Relaxed crystal structures

ScAsO4 (P4/nbm), relaxed in r2SCAN:
{"group": "P4/nbm", "origin": 2, "cell": {"a": 5.184, "c": 4.566}, "sites": [["Sc", "2a", 0.25, 0.25, 0], ["As", "2d", 0.75, 0.25, 0.5], ["O", "8m", 0.0738, 0.9262, 0.2527]]}

ScAsO4 (Cmcm), relaxed in r2SCAN:
{"group": "Cmcm", "cell": {"a": 6.829, "b": 7.723, "c": 6.362}, "sites": [["Sc", "4c", 0, 0.5648, 0.25], ["As", "4c", 0, 0.181, 0.25], ["O", "8g", 0.1998, 1.0604, 0.25], ["O", "8f", 0, 0.3315, 0.0518]]}
